Relaxed surfaces of CuV2S4 (Fd-3m)

Miller indices refer to the conventional cell with roughly a = 9.8 Å. A slab's termination, or an adsorbate's site, needn't be the most stable one. Unless it was free, the lattice is the bulk crystal's, which may come from another functional.

A (100) slab (6 Cu, 24 S and 12 V atoms, net moment 18 μB), relaxed in r2SCAN+rVV10 with the first 14 atoms held:
42
Lattice="6.9452 0 0 0 6.9452 0 0 0 28.1195" pbc="T T F"
S 1.736 1.813 12.191
V 0 3.473 12.245
V 3.473 3.473 12.245
S 1.736 5.132 12.191
S 5.209 1.813 12.3
S 5.209 5.132 12.3
Cu 1.736 0 13.473
S 3.549 3.473 14.646
S 6.868 3.473 14.646
V 5.209 1.736 14.701
V 5.209 5.209 14.701
S 3.549 0 14.755
S 6.868 0 14.755
Cu 1.736 3.473 15.929
S 5.209 1.547 7.183
S 5.209 5.398 7.183
S 1.736 1.546 7.372
S 1.736 5.399 7.372
V 3.553 0 7.739
V 6.864 0 7.739
Cu 5.209 3.473 8.335
V 1.736 1.877 9.696
V 1.736 5.068 9.696
S 0.012 3.473 9.808
S 3.461 3.473 9.808
S 0.15 0 9.934
S 3.323 0 9.934
Cu 5.209 0 11.093
S 1.736 1.648 17.093
S 1.736 5.297 17.093
V 0.011 0 17.209
V 3.462 0 17.209
S 5.209 1.673 17.184
S 5.209 5.273 17.184
Cu 5.209 3.473 18.578
Cu 5.209 0 19.088
V 1.736 1.883 19.304
V 1.736 5.062 19.304
S 0.298 0 19.734
S 3.175 0 19.734
S 0.151 3.473 19.832
S 3.321 3.473 19.832

A (311) slab (8 Cu, 32 S and 16 V atoms, net moment 24 μB), relaxed in r2SCAN+rVV10 with the first 22 atoms held:
56
Lattice="6.9452 0 0 -3.4726 11.5172 0 0 0 26.4057" pbc="T T F"
V 1.736 2.618 11.031
V 0 8.376 11.031
V 3.473 8.376 11.031
Cu 5.209 0.524 11.401
S -1.736 9.9 11.689
S 0.077 4.165 11.82
S 3.396 4.165 11.82
S 1.736 9.854 11.788
V 1.736 5.759 12.512
S 1.736 1.663 13.236
S 0.077 7.352 13.203
S 3.396 7.352 13.203
S 5.209 1.617 13.334
Cu -1.736 10.994 13.622
V 0 3.141 13.992
V 3.473 3.141 13.992
V 1.736 8.9 13.992
Cu -1.736 6.806 14.363
S 5.209 4.619 14.749
S 1.736 4.665 14.651
S 0.077 10.447 14.782
S 3.396 10.447 14.782
S 5.265 0.882 7.084
S 4.14 6.552 7.154
S 1.769 0.688 7.361
Cu 1.56 10.457 8.016
V 3.576 1.891 8.367
V 0.007 1.978 8.361
V -2.031 7.949 8.521
S 5.241 3.559 8.557
Cu 2.675 5.691 8.604
S -0.156 9.219 8.636
S 1.859 3.543 8.723
S 3.37 9.487 8.875
V -1.732 10.965 9.391
S 0.13 0.984 10.344
S 1.748 6.811 10.339
S 3.355 0.947 10.359
S -1.755 6.815 10.386
Cu 5.206 4.551 10.558
V 5.144 0.456 15.601
S -0.133 2.099 16.222
S 1.857 7.898 16.236
S -1.764 7.981 16.245
S 3.591 2.174 16.274
Cu 2.088 5.664 16.651
V 5.293 3.831 16.815
V 3.331 9.635 16.803
Cu 1.74 1.189 16.919
V 0.127 9.386 16.962
S 0.17 5.02 17.65
S -1.812 10.689 17.754
S 1.721 10.963 17.765
S 3.862 5.284 18.049
V -1.263 6.648 17.96
S -0.27 8.138 19.116

A (310) slab (14 Cu, 56 S and 28 V atoms, net moment 42 μB), relaxed in r2SCAN+rVV10 with the first 36 atoms held:
98
Lattice="9.8219 0 0 0 15.5298 0 0 0 25.4997" pbc="T T F"
S 4.857 2.295 11.128
S 0.054 10.06 11.128
V 2.455 2.329 11.197
Cu 3.683 6.212 11.197
V 2.455 10.094 11.197
Cu 1.228 13.977 11.197
S 0.054 2.364 11.266
S 4.857 10.129 11.266
S 7.421 4.728 11.939
S 7.312 12.493 11.939
S 2.401 4.59 12.008
V 0 4.659 11.973
S 2.51 12.355 12.008
V 4.911 12.424 11.973
Cu 6.139 3.106 12.75
V 7.366 6.988 12.75
S 9.768 6.954 12.681
Cu 8.594 10.871 12.75
S 4.965 14.719 12.681
V 7.366 14.753 12.75
S 4.965 7.023 12.819
S 9.768 14.788 12.819
V 0 1.553 13.526
S 2.401 1.622 13.492
V 4.911 9.318 13.526
S 2.51 9.387 13.492
S 7.421 1.484 13.561
S 7.312 9.249 13.561
S 0.054 3.848 14.234
S 4.857 11.613 14.234
Cu 3.683 0 14.303
V 2.455 3.882 14.303
Cu 1.228 7.765 14.303
V 2.455 11.647 14.303
S 4.857 3.917 14.372
S 0.054 11.682 14.372
S 2.791 6.442 6.977
S 6.956 6.163 7.176
S 0.567 0.747 7.821
V 4.957 6.636 7.782
S 4.689 0.821 7.971
S 4.727 8.806 8.021
S 0.039 8.596 8.086
Cu 1.657 5.24 8.397
V 2.4 8.344 8.361
V 2.502 1.114 8.558
S 2.237 10.688 8.646
S 7.495 11.021 8.622
S 7.311 3.065 8.74
S 2.585 3.267 8.941
V 5.037 2.945 9.006
V 9.721 10.825 9.096
Cu 8.834 1.476 9.413
V 7.259 5.268 9.436
S 0.026 13.126 9.418
S 4.909 5.293 9.596
S 9.682 5.418 9.636
Cu 6.22 9.405 9.603
Cu 3.89 11.642 9.632
S 5.222 13.315 9.572
V 7.598 13.007 9.807
V 5.021 0.05 10.311
V 9.715 7.725 10.258
S 7.437 15.372 10.281
S 7.361 7.627 10.428
S 2.561 0.059 10.486
S 2.322 7.791 10.514
S 2.561 6.153 15.014
S 2.322 13.951 14.986
S 7.361 14.115 15.071
V 5.021 6.162 15.188
S 7.437 6.37 15.218
V 9.715 14.017 15.241
V 7.598 8.735 15.692
S 9.682 0.794 15.863
S 4.909 0.919 15.903
S 5.222 8.427 15.927
Cu 3.89 10.1 15.868
Cu 6.22 12.337 15.897
V 7.259 0.944 16.064
Cu 8.834 4.736 16.087
S 0.026 8.616 16.081
V 9.721 10.916 16.404
V 5.037 3.267 16.494
S 2.585 2.945 16.558
S 7.311 3.147 16.76
V 2.502 5.098 16.942
S 7.495 10.72 16.878
S 2.237 11.054 16.854
Cu 1.657 0.972 17.103
V 2.4 13.398 17.139
S 0.039 13.146 17.413
S 4.689 5.391 17.529
S 4.727 12.936 17.479
S 0.567 5.465 17.679
V 4.957 15.106 17.717
S 6.956 0.049 18.324
S 2.791 15.3 18.522
